Relaxed structures from a DFT study of a Si dangling bond (backed by two Si and one Ge, a model of the Pb1 centre) near the interface of SiO2 on Si0.75Ge0.25(001) strained to Si

They can include metastable forms and reference structures, such as a clean host or a free molecule. Learned potentials proposed many of the starting structures, and made any amorphous part.

A reaction's end (Ge20H7O69Si113, charge -1), relaxed in r2SCAN:
209
Lattice="10.8886 0 0 0 10.8886 0 0.5327 0.1803 30.2467" pbc="T T T"
O 2.826 8.199 0.148
O 8.34 2.711 0.248
Si 4.41 4.123 0.634
Si 1.667 7.105 0.596
Si 3.946 9.323 0.628
Si 1.286 1.294 0.709
Si 9.152 9.108 0.746
Si 7.258 1.57 0.763
Si 9.45 3.784 0.842
Si 7.463 7.382 0.76
Si 2.823 5.42 1.847
Si 5.592 8.208 1.941
Si 2.832 0.045 1.963
Si 5.69 2.775 2.049
Si 8.331 5.528 1.97
Si 0.106 8.207 1.964
Si 8.3 10.853 2.094
Si 0.059 2.617 2.182
Si 4.224 1.405 3.322
Si 1.516 4.077 3.323
Si 4.218 6.778 3.258
Si 1.482 9.557 3.34
Si 7.009 4.152 3.397
Si 9.714 6.808 3.378
Si 6.864 9.553 3.41
Si 9.626 1.278 3.517
Si 2.884 8.175 4.649
Si 2.89 2.762 4.712
Ge 5.546 5.448 4.745
Si 8.31 8.188 4.713
Si 8.323 2.756 4.777
Ge 0.156 5.416 4.766
Ge 0.138 10.822 4.841
Ge 5.52 10.914 4.79
Ge 1.556 6.84 6.133
Ge 6.96 6.838 6.148
Si 4.168 9.498 6.139
Ge 1.535 1.394 6.152
Ge 6.946 1.41 6.179
Si 4.207 4.078 6.159
Si 9.676 4.057 6.177
Si 9.627 9.476 6.193
Si 8.319 5.425 7.522
Si 2.889 5.451 7.543
Si 0.134 8.155 7.537
Si 5.557 8.191 7.53
Si 2.859 10.869 7.533
Si 8.31 10.884 7.549
Si 0.14 2.725 7.558
Si 5.564 2.756 7.554
Si 4.202 1.373 8.871
Si 9.658 1.366 8.923
Si 1.528 4.074 8.886
Si 6.968 4.08 8.907
Si 4.228 6.826 8.922
Si 9.67 6.784 8.879
Si 1.496 9.514 8.898
Si 6.933 9.53 8.895
Si 8.311 8.15 10.216
Si 2.894 2.74 10.256
Si 8.318 2.74 10.301
Ge 5.603 5.435 10.309
Ge 11.024 5.403 10.275
Si 2.87 8.197 10.286
Ge 5.541 10.901 10.272
Ge 11.015 10.861 10.31
Si 9.611 9.455 11.642
Ge 1.56 1.383 11.684
Ge 6.909 1.403 11.71
Si 4.229 4.055 11.688
Si 9.681 4.058 11.71
Ge 1.53 6.789 11.684
Ge 7.009 6.831 11.723
Si 4.192 9.56 11.695
Si 10.969 8.122 13.018
Si 5.563 8.214 13.024
Si 8.236 10.795 12.986
Si 11.06 2.719 13.062
Si 2.948 5.433 13.065
Si 8.382 5.426 13.119
Si 2.876 10.903 13.131
Si 5.542 2.767 13.161
Si 9.627 1.255 14.239
Si 1.504 9.402 14.319
Si 1.59 4.069 14.41
Si 4.22 6.924 14.402
Si 6.89 9.515 14.45
Si 6.984 4.123 14.487
Si 9.709 6.8 14.527
Si 4.212 1.389 14.578
Si 10.94 10.713 15.559
Si 8.333 2.583 15.662
Ge 5.773 5.745 15.806
Si 2.607 7.945 15.762
Si 8.294 8.192 15.814
Si 3.047 2.969 15.934
Ge 11.154 5.408 15.851
Ge 5.546 10.844 15.961
O 1.087 0.865 16.296
Si 10.028 3.568 16.88
Si 3.847 9.459 17.01
Si 4.274 4.57 17.078
Si 9.465 9.724 17.084
Si 7.306 1.102 17.155
Si 0.788 2.005 17.408
O 2.292 2.644 17.415
Ge 6.932 7.165 17.497
O 8.407 10.865 17.637
O 3.178 5.589 17.759
Si 1.558 5.815 17.817
H 2.995 10.426 17.765
H 9.593 3.951 18.238
O 5.121 3.88 18.288
O 10.051 8.968 18.427
O 6.909 1.954 18.501
O 1.148 7.192 18.601
Si 5.285 8.546 18.566
H 1.078 4.728 18.709
O 0.331 1.232 18.762
Si 6.396 3.359 19.111
O 7.594 4.456 19.193
O 9.59 6.437 19.228
Si 10.641 7.688 19.232
Si 8.011 6.027 19.381
O 5.852 9.871 19.401
O 4.777 7.519 19.766
Si 10.919 1.271 20.337
O 5.869 3.106 20.609
O 9.326 1.22 20.697
O 10.98 8.176 20.741
O 0.665 2.636 20.898
Si 5.608 10.431 20.901
O 4.618 0.814 21.017
O 7.726 6.346 20.973
O 0.686 10.818 20.99
O 3.266 3.027 21.222
Si 4.569 7.691 21.36
Si 4.713 2.37 21.453
O 7.024 10.917 21.492
O 1.579 5.007 21.625
O 3.036 7.306 21.719
Si 10.909 9.5 21.657
Si 8.56 0.318 21.813
Si 1.783 3.386 21.773
O 4.934 9.224 21.762
O 9.337 9.793 21.935
O 5.509 6.703 22.225
Si 7.007 6.134 22.407
Si 2.318 6.116 22.539
O 6.981 4.576 22.883
O 5.193 2.559 22.997
O 0.778 9.232 23.056
O 8.645 1.076 23.234
O 1.538 2.861 23.282
O 3.453 5.286 23.344
O 1.327 6.736 23.65
O 7.708 6.986 23.6
Si 6.181 3.532 23.838
H 1.995 3.279 24.019
Si 0.66 8.099 24.194
O 10.015 7.779 24.504
Si 8.057 1.253 24.716
O 7.157 2.598 24.729
O 5.318 4.406 24.896
Si 3.899 5.16 24.878
Si 8.578 7.241 24.935
O 7.187 10.821 25.133
O 2.73 4.24 25.539
O 1.362 8.617 25.538
O 4.019 6.612 25.565
O 9.314 1.469 25.716
O 8.725 5.835 25.747
O 7.946 8.383 25.907
O 5.432 8.857 25.947
Si 6.88 9.582 26.142
H 2.819 10.618 26.078
O 0.754 2.704 26.384
Si 4.539 7.691 26.655
Si 2.144 9.46 26.672
Si 2.028 3.587 26.838
Si 10.146 2.252 26.853
O 9.352 3.627 27.208
Si 8.969 5.208 27.219
O 3.256 8.438 27.306
O 3.119 2.639 27.559
O 5.289 4.175 27.647
O 6.929 10.213 27.64
O 1.625 4.798 27.818
O 5.403 6.857 27.754
O 1.093 9.988 27.786
O 10.182 6.046 27.924
O 5.369 1.467 27.969
O 10.326 1.199 28.079
O 7.602 5.38 28.057
Si 4.567 2.843 28.244
Si 6.02 5.468 28.327
Si 6.157 0.255 28.718
Si 0.579 5.55 28.789
Si 11.01 10.793 28.797
O 9.912 9.763 29.409
O 1.384 6.754 29.505
O 5.111 10.21 29.532
H 7.716 7.33 29.57
O 7.227 0.959 29.694
O 4.417 3.14 29.83
O 10.917 4.474 29.851
O 5.762 5.385 29.931
H 2.348 2.418 29.969
O 0.94 0.383 30.099

A reaction's end (Ge20H7O69Si113, charge -1), relaxed in r2SCAN:
209
Lattice="10.8886 0 0 0 10.8886 0 0.5327 0.1803 30.2467" pbc="T T T"
O 2.818 8.209 0.141
O 8.331 2.719 0.244
Si 4.417 4.12 0.644
Si 1.661 7.113 0.59
Si 3.94 9.332 0.621
Si 1.286 1.303 0.714
Si 9.152 9.114 0.742
Si 7.256 1.575 0.764
Si 9.445 3.791 0.833
Si 7.46 7.391 0.753
Si 2.82 5.426 1.838
Si 5.586 8.217 1.932
Si 2.831 0.053 1.963
Si 8.326 5.537 1.963
Si 0.103 8.214 1.964
Si 5.692 2.777 2.059
Si 8.3 10.86 2.091
Si 0.051 2.627 2.178
Si 4.218 1.414 3.323
Si 1.508 4.088 3.315
Si 4.21 6.789 3.25
Si 1.476 9.568 3.339
Si 7.008 4.164 3.397
Si 9.706 6.818 3.372
Si 6.857 9.563 3.401
Si 9.619 1.29 3.515
Si 2.877 8.184 4.646
Si 2.879 2.774 4.706
Ge 5.538 5.461 4.738
Si 8.301 8.2 4.705
Ge 5.514 0.033 4.784
Si 8.318 2.767 4.776
Ge 0.147 5.425 4.756
Ge 0.13 10.835 4.837
Ge 1.523 1.412 6.148
Ge 1.542 6.85 6.124
Ge 6.949 6.853 6.141
Si 4.159 9.511 6.135
Ge 6.934 1.423 6.17
Si 4.194 4.092 6.15
Si 9.67 4.07 6.173
Si 9.613 9.491 6.184
Si 5.551 2.77 7.542
Si 8.31 5.439 7.511
Si 2.873 5.461 7.536
Si 5.547 8.206 7.524
Si 11.008 8.167 7.524
Si 2.848 10.886 7.524
Si 8.296 10.9 7.541
Si 11.018 2.74 7.559
Si 4.187 1.393 8.864
Si 9.638 1.383 8.916
Si 1.517 4.089 8.892
Si 6.955 4.095 8.888
Si 4.208 6.843 8.908
Si 9.657 6.8 8.87
Si 1.479 9.529 8.881
Si 6.92 9.548 8.89
Si 8.301 8.169 10.207
Si 2.886 2.754 10.262
Si 8.296 2.759 10.29
Ge 5.581 5.449 10.282
Ge 11.005 5.423 10.273
Si 2.85 8.216 10.27
Ge 5.526 10.923 10.265
Ge 10.996 10.871 10.293
Si 9.595 9.475 11.638
Ge 1.53 1.393 11.67
Ge 6.885 1.427 11.705
Si 4.226 4.08 11.684
Si 9.653 4.079 11.7
Ge 1.514 6.818 11.679
Ge 6.983 6.843 11.69
Si 4.163 9.583 11.68
Si 11.03 2.729 13.041
Si 2.912 5.438 13.049
Si 10.934 8.127 13.023
Si 5.558 8.246 12.987
Si 8.226 10.828 12.971
Si 8.337 5.448 13.098
Si 2.856 10.931 13.127
Si 5.533 2.798 13.168
Si 9.584 1.304 14.235
Si 1.415 9.477 14.322
Si 1.535 4.086 14.385
Si 4.272 6.889 14.353
Si 6.879 9.539 14.418
Si 7.002 4.122 14.502
Si 9.665 6.798 14.512
Si 4.163 1.443 14.57
Si 10.883 10.8 15.598
Si 8.456 2.708 15.714
Si 2.802 8.168 15.665
Ge 11.04 5.341 15.837
Ge 5.777 5.732 15.821
Si 8.27 8.224 15.797
Si 2.966 3.004 15.941
Ge 5.582 10.939 15.89
O 0.982 0.983 16.332
Si 7.309 1.214 17.108
Si 4.19 4.621 17.058
Si 1.78 6.583 17.059
Si 3.959 9.615 17.066
Si 9.399 9.781 17.089
Si 9.879 3.779 17.229
Si 0.662 2.154 17.439
O 2.204 2.738 17.415
Ge 6.938 7.171 17.492
O 3.041 5.672 17.603
O 8.347 10.931 17.635
H 3.021 10.543 17.76
O 4.986 4.018 18.349
O 6.761 2.034 18.417
O 1.092 7.284 18.367
O 9.958 9.002 18.43
Si 5.327 8.56 18.595
O 11.207 1.293 18.793
Si 6.281 3.418 19.1
Si 10.631 7.7 19.137
O 7.502 4.479 19.222
H 0.75 4.553 19.23
H 1.489 4.604 19.163
O 9.6 6.443 19.195
Si 8.027 6.017 19.363
O 5.908 9.845 19.471
O 4.727 7.527 19.74
Si 10.877 1.246 20.356
O 5.782 3.09 20.591
O 11.067 8.136 20.638
O 9.278 1.14 20.696
O 0.58 2.57 21.049
O 7.767 6.364 20.958
Si 5.604 10.389 20.968
O 0.666 10.776 20.956
O 4.614 0.771 21.053
O 3.2 2.947 21.263
Si 4.539 7.645 21.345
Si 4.67 2.336 21.469
Si 10.921 9.43 21.589
O 7.003 10.856 21.613
O 3.022 7.212 21.709
Si 8.57 0.214 21.827
O 1.533 4.923 21.776
O 4.884 9.174 21.781
O 9.334 9.674 21.849
Si 1.74 3.301 21.88
O 5.517 6.662 22.169
Si 7.022 6.121 22.375
Si 2.331 6.055 22.6
O 6.996 4.559 22.837
O 5.187 2.55 22.998
O 0.775 9.159 22.995
O 8.756 0.924 23.265
O 1.576 2.754 23.392
O 3.505 5.247 23.37
O 7.691 6.97 23.592
O 1.393 6.719 23.731
Si 6.216 3.51 23.803
H 2.054 3.191 24.104
Si 0.664 8.083 24.187
O 10.02 7.736 24.479
O 7.229 2.563 24.634
Si 8.107 1.207 24.704
O 5.384 4.369 24.902
Si 3.96 5.12 24.901
Si 8.575 7.223 24.919
O 7.193 10.816 25.152
O 1.327 8.679 25.52
O 2.791 4.207 25.572
O 4.076 6.577 25.576
O 9.335 1.452 25.731
O 8.713 5.821 25.739
O 7.957 8.374 25.894
O 5.44 8.85 25.964
H 2.848 10.621 26.095
Si 6.892 9.57 26.15
O 0.765 2.714 26.399
Si 4.548 7.679 26.662
Si 2.146 9.467 26.665
Si 10.158 2.252 26.861
Si 2.046 3.583 26.86
O 9.351 3.622 27.206
Si 8.966 5.202 27.212
O 3.238 8.411 27.277
O 3.114 2.627 27.603
O 5.276 4.181 27.659
O 6.941 10.199 27.652
O 1.638 4.81 27.82
O 5.403 6.864 27.785
O 1.111 9.996 27.795
O 10.182 6.043 27.909
O 5.385 1.471 27.961
O 10.342 1.208 28.094
O 7.601 5.375 28.056
Si 4.574 2.837 28.258
Si 6.021 5.468 28.338
Si 6.162 0.253 28.714
Si 0.577 5.556 28.781
Si 11.023 10.797 28.803
O 9.92 9.767 29.407
O 1.37 6.765 29.504
O 5.101 10.218 29.522
H 7.715 7.338 29.563
O 7.224 0.955 29.701
O 4.44 3.124 29.847
O 10.912 4.479 29.841
O 5.775 5.378 29.944
H 2.348 2.431 29.977
O 0.948 0.383 30.111

A reaction's end (Ge20H7O69Si113, charge -1), relaxed in r2SCAN:
209
Lattice="10.8886 0 0 0 10.8886 0 0.5327 0.1803 30.2467" pbc="T T T"
O 2.82 8.201 0.147
O 8.333 2.712 0.243
Si 4.408 4.12 0.635
Si 1.663 7.106 0.595
Si 3.941 9.323 0.628
Si 1.287 1.289 0.709
Si 9.15 9.11 0.743
Si 7.254 1.571 0.761
Si 9.447 3.783 0.835
Si 7.46 7.384 0.755
Si 2.818 5.419 1.845
Si 5.587 8.209 1.939
Si 2.831 0.045 1.967
Si 5.688 2.775 2.05
Si 8.328 5.53 1.963
Si 0.102 8.208 1.964
Si 8.296 10.854 2.092
Si 0.051 2.613 2.177
Si 4.22 1.409 3.323
Si 1.507 4.075 3.318
Si 4.21 6.781 3.257
Si 1.475 9.559 3.341
Si 7.006 4.157 3.393
Si 9.706 6.811 3.374
Si 6.857 9.556 3.407
Si 9.618 1.281 3.518
Si 2.882 2.764 4.71
Ge 5.54 5.452 4.74
Si 2.875 8.178 4.652
Si 8.303 8.191 4.71
Ge 5.514 0.028 4.788
Si 8.316 2.762 4.776
Ge 0.145 5.417 4.76
Ge 0.131 10.825 4.84
Ge 1.541 6.841 6.13
Ge 6.95 6.843 6.144
Si 4.158 9.505 6.14
Ge 1.526 1.399 6.152
Ge 6.936 1.418 6.174
Si 4.198 4.083 6.154
Si 9.666 4.063 6.177
Si 9.616 9.481 6.19
Si 8.308 5.433 7.522
Si 2.877 5.452 7.537
Si 5.548 8.198 7.526
Si 11.008 8.159 7.536
Si 2.85 10.877 7.537
Si 8.3 10.895 7.543
Si 11.017 2.728 7.555
Si 5.553 2.763 7.55
Si 4.191 1.388 8.875
Si 9.645 1.372 8.922
Si 1.518 4.074 8.884
Si 6.955 4.086 8.904
Si 4.21 6.835 8.911
Si 9.653 6.796 8.884
Si 1.479 9.521 8.896
Si 6.92 9.544 8.886
Si 8.302 8.184 10.216
Si 2.873 2.742 10.266
Si 8.305 2.745 10.3
Ge 5.577 5.444 10.294
Ge 11.009 5.403 10.267
Si 2.854 8.203 10.281
Ge 5.535 10.915 10.269
Ge 11 10.865 10.313
Ge 1.525 1.391 11.701
Ge 6.911 1.398 11.713
Si 4.21 4.069 11.684
Si 9.677 4.057 11.704
Ge 1.512 6.792 11.675
Ge 6.981 6.855 11.685
Si 9.587 9.489 11.666
Si 4.171 9.576 11.684
Si 10.936 8.107 13.009
Si 5.56 8.248 13.003
Si 8.27 10.863 13.043
Si 11.001 2.688 13.092
Si 5.536 2.778 13.132
Si 2.909 5.432 13.071
Si 8.35 5.448 13.055
Si 2.861 10.911 13.14
Si 1.398 9.454 14.318
Si 9.499 1.406 14.387
Si 1.554 4.044 14.404
Si 6.966 4.166 14.418
Si 4.249 6.909 14.372
Si 6.893 9.533 14.436
Si 9.651 6.792 14.501
Si 4.203 1.418 14.565
Si 10.852 10.792 15.55
Si 2.786 8.176 15.695
Ge 11.102 5.4 15.819
Ge 5.766 5.734 15.797
Si 8.269 8.201 15.816
Si 3.038 2.97 15.947
Ge 5.598 10.919 15.925
Si 8.146 2.931 16.028
O 1.073 0.865 16.299
H 7.301 3.865 17.002
Si 10.109 3.639 17.055
Si 4.238 4.598 17.074
Si 1.827 6.569 17.112
Si 3.966 9.605 17.088
Si 9.426 9.752 17.085
Si 7.288 1.153 17.247
Si 0.821 1.992 17.432
O 2.334 2.6 17.443
Ge 6.939 7.125 17.5
O 3.05 5.606 17.633
O 8.37 10.877 17.675
H 3.05 10.521 17.827
O 5.046 3.995 18.355
O 1.118 7.189 18.445
O 10.027 8.967 18.406
H 9.875 4.071 18.453
O 6.766 1.909 18.614
Si 5.35 8.539 18.596
O 0.339 1.204 18.77
Si 6.348 3.402 19.114
O 9.595 6.435 19.225
Si 10.65 7.675 19.166
O 7.596 4.441 19.326
Si 8.021 6.012 19.413
O 5.94 9.834 19.452
O 4.748 7.525 19.759
Si 10.912 1.242 20.345
O 5.79 3.171 20.617
O 9.319 1.162 20.697
O 11.07 8.152 20.659
O 0.625 2.62 20.909
Si 5.635 10.412 20.936
O 4.655 0.802 21.003
O 7.746 6.406 20.991
O 0.703 10.798 20.992
O 3.215 2.942 21.273
Si 4.551 7.679 21.36
Si 4.699 2.358 21.457
O 1.577 4.976 21.624
Si 10.941 9.448 21.612
O 7.032 10.876 21.582
O 3.026 7.279 21.723
Si 8.589 0.245 21.826
Si 1.744 3.354 21.799
O 4.912 9.211 21.768
O 9.358 9.709 21.869
O 5.5 6.687 22.208
Si 7.004 6.14 22.406
Si 2.32 6.079 22.541
O 6.989 4.575 22.86
O 5.201 2.536 22.998
O 0.788 9.17 23.019
O 8.74 0.971 23.26
O 1.458 2.863 23.312
O 3.463 5.25 23.338
O 7.67 6.986 23.624
O 1.334 6.691 23.663
Si 6.204 3.515 23.811
H 1.94 3.261 24.044
Si 0.656 8.061 24.179
O 10.007 7.746 24.476
Si 8.094 1.222 24.708
O 7.212 2.578 24.662
O 5.344 4.377 24.886
Si 3.923 5.13 24.87
Si 8.571 7.231 24.939
O 7.192 10.816 25.141
O 2.754 4.221 25.545
O 4.046 6.589 25.546
O 1.341 8.601 25.524
O 9.324 1.452 25.736
O 8.719 5.826 25.752
O 7.965 8.383 25.917
O 5.444 8.843 25.941
Si 6.888 9.573 26.146
H 2.809 10.597 26.052
O 0.759 2.706 26.386
Si 4.545 7.675 26.639
Si 2.136 9.44 26.652
Si 2.035 3.584 26.842
Si 10.155 2.248 26.861
O 9.355 3.621 27.213
Si 8.967 5.2 27.223
O 3.252 8.417 27.277
O 3.113 2.632 27.575
O 5.284 4.169 27.647
O 6.926 10.203 27.645
O 1.629 4.803 27.812
O 5.403 6.849 27.751
O 1.095 9.974 27.774
O 10.179 6.042 27.924
O 5.369 1.462 27.966
O 10.347 1.201 28.091
O 7.601 5.369 28.063
Si 4.566 2.836 28.248
Si 6.017 5.461 28.327
Si 6.154 0.251 28.717
Si 0.579 5.548 28.785
Si 11.024 10.784 28.794
O 9.919 9.762 29.408
O 1.379 6.754 29.505
O 5.104 10.211 29.531
H 7.711 7.335 29.565
O 7.223 0.955 29.695
O 4.422 3.131 29.835
O 10.92 4.469 29.846
O 5.757 5.383 29.931
H 2.346 2.422 29.975
O 0.965 0.364 30.094

A reaction's end (Ge20H7O69Si113, charge -1), relaxed in r2SCAN:
209
Lattice="10.8886 0 0 0 10.8886 0 0.5327 0.1803 30.2467" pbc="T T T"
O 2.817 8.202 0.143
O 8.329 2.713 0.242
Si 4.411 4.117 0.636
Si 1.659 7.108 0.592
Si 3.939 9.323 0.624
Si 1.286 1.289 0.709
Si 9.149 9.108 0.743
Si 7.254 1.569 0.762
Si 9.441 3.785 0.834
Si 7.457 7.385 0.754
Si 2.816 5.419 1.838
Si 5.584 8.208 1.936
Si 2.83 0.045 1.964
Si 8.322 5.53 1.963
Si 0.1 8.208 1.964
Si 5.687 2.773 2.053
Si 8.296 10.854 2.091
Si 0.048 2.615 2.172
Si 4.217 1.408 3.32
Si 1.504 4.077 3.312
Si 4.206 6.78 3.253
Si 1.473 9.561 3.339
Si 7.002 4.157 3.395
Si 9.702 6.811 3.371
Si 6.854 9.556 3.402
Si 9.616 1.283 3.515
Si 2.872 8.177 4.648
Si 2.877 2.765 4.704
Ge 5.535 5.453 4.74
Si 8.299 8.191 4.705
Si 8.312 2.761 4.776
Ge 0.143 5.417 4.754
Ge 0.127 10.827 4.838
Ge 5.51 10.916 4.782
Ge 1.522 1.403 6.147
Ge 1.537 6.84 6.124
Ge 6.947 6.846 6.142
Si 4.156 9.506 6.134
Ge 6.929 1.415 6.171
Si 4.191 4.083 6.151
Si 9.665 4.065 6.172
Si 9.61 9.481 6.186
Si 5.547 2.761 7.546
Si 8.307 5.434 7.516
Si 2.869 5.452 7.535
Si 5.545 8.201 7.523
Si 11.004 8.158 7.528
Si 2.847 10.879 7.527
Si 8.289 10.889 7.539
Si 11.014 2.733 7.552
Si 4.185 1.386 8.872
Si 9.634 1.373 8.904
Si 1.512 4.077 8.889
Si 6.952 4.087 8.892
Si 4.205 6.836 8.901
Si 9.651 6.796 8.881
Si 1.479 9.521 8.882
Si 6.913 9.541 8.895
Si 8.294 8.168 10.221
Si 2.875 2.745 10.267
Si 8.294 2.741 10.284
Ge 5.578 5.447 10.279
Ge 11.003 5.409 10.273
Si 2.854 8.207 10.268
Ge 5.521 10.915 10.275
Ge 10.992 10.868 10.283
Si 9.595 9.488 11.64
Ge 1.524 1.373 11.675
Ge 6.892 1.417 11.711
Si 4.225 4.074 11.677
Si 9.652 4.056 11.694
Ge 1.515 6.805 11.67
Ge 6.968 6.841 11.698
Si 4.16 9.569 11.689
Si 10.938 8.123 13.001
Si 5.57 8.261 13.012
Si 8.215 10.813 12.998
Si 11.029 2.715 13.051
Si 2.926 5.445 13.05
Si 8.327 5.42 13.077
Si 2.85 10.915 13.133
Si 5.51 2.772 13.156
Si 9.586 1.292 14.264
Si 1.411 9.447 14.33
Si 1.574 4.061 14.377
Si 4.261 6.911 14.37
Si 6.96 4.128 14.482
Si 9.647 6.794 14.46
Si 6.845 9.576 14.469
Si 4.211 1.367 14.568
Si 10.866 10.754 15.611
Si 8.365 2.678 15.699
Si 2.832 8.211 15.721
Ge 11.132 5.449 15.76
Ge 5.773 5.746 15.82
Si 8.261 8.193 15.762
Si 3.047 2.958 15.899
Ge 5.752 0.216 16.003
O 1.031 0.89 16.335
Si 10.108 3.677 16.912
Si 4.209 4.6 17.041
Si 4.05 9.707 17.016
Si 1.832 6.599 17.09
Si 9.401 9.682 17.095
O 2.338 2.637 17.405
Si 0.823 2.044 17.455
Ge 6.942 7.173 17.493
Si 7.847 1.409 17.6
O 3.03 5.604 17.596
O 8.268 10.701 17.701
H 3.087 10.559 17.776
H 9.664 4.13 18.241
H 9.011 1.959 18.345
O 4.989 4.025 18.347
O 10.032 8.899 18.396
O 1.123 7.144 18.456
O 6.647 1.978 18.576
Si 5.335 8.59 18.576
O 0.431 1.268 18.825
Si 6.243 3.428 19.156
O 7.517 4.45 19.188
O 9.594 6.378 19.22
Si 10.651 7.617 19.17
Si 8.004 6.005 19.374
O 5.947 9.841 19.476
O 4.725 7.556 19.728
Si 10.919 1.224 20.378
O 9.321 1.107 20.709
O 5.712 3.232 20.66
O 11.054 8.106 20.666
O 4.676 0.808 21.028
O 0.572 2.59 21.025
O 7.743 6.334 20.967
Si 5.635 10.402 20.958
O 0.699 10.756 20.987
Si 4.542 7.677 21.333
O 3.169 2.886 21.353
Si 4.67 2.351 21.51
Si 10.941 9.408 21.614
O 7.035 10.845 21.621
O 1.57 4.954 21.662
O 3.024 7.251 21.709
O 4.89 9.203 21.775
Si 8.595 0.205 21.851
Si 1.709 3.334 21.879
O 9.361 9.668 21.896
O 5.504 6.681 22.167
Si 6.998 6.12 22.388
Si 2.334 6.063 22.554
O 6.98 4.564 22.868
O 5.204 2.521 23.038
O 0.802 9.138 23.016
O 8.758 0.95 23.274
O 3.488 5.239 23.345
O 1.431 2.887 23.406
O 7.673 6.975 23.598
O 1.366 6.676 23.691
Si 6.212 3.508 23.836
H 1.931 3.297 24.119
Si 0.664 8.041 24.186
O 10.013 7.714 24.465
Si 8.109 1.214 24.718
O 7.235 2.576 24.673
O 5.357 4.373 24.912
Si 3.936 5.129 24.882
Si 8.568 7.217 24.92
O 7.197 10.817 25.151
O 4.057 6.59 25.549
O 1.327 8.597 25.536
O 2.763 4.228 25.562
O 9.34 1.442 25.745
O 8.703 5.815 25.741
O 7.965 8.375 25.895
O 5.446 8.845 25.951
H 2.808 10.588 26.046
Si 6.895 9.567 26.147
O 0.765 2.713 26.405
Si 4.548 7.676 26.646
Si 2.133 9.436 26.654
Si 10.161 2.248 26.871
Si 2.046 3.586 26.858
O 9.35 3.617 27.212
Si 8.966 5.197 27.213
O 3.251 8.414 27.279
O 3.125 2.628 27.579
O 5.296 4.165 27.654
O 6.939 10.19 27.65
O 1.646 4.802 27.833
O 5.404 6.847 27.758
O 1.1 9.978 27.779
O 10.189 6.039 27.899
O 5.381 1.457 27.963
O 10.351 1.204 28.104
O 7.608 5.375 28.066
Si 4.579 2.83 28.251
Si 6.024 5.461 28.331
Si 6.162 0.242 28.716
Si 0.578 5.553 28.782
Si 11.025 10.783 28.799
O 9.919 9.759 29.407
O 1.367 6.764 29.504
O 5.105 10.207 29.526
H 7.709 7.336 29.564
O 7.226 0.948 29.698
O 4.432 3.123 29.838
O 10.905 4.479 29.841
O 5.764 5.38 29.936
H 2.344 2.417 29.969
O 0.964 0.357 30.102
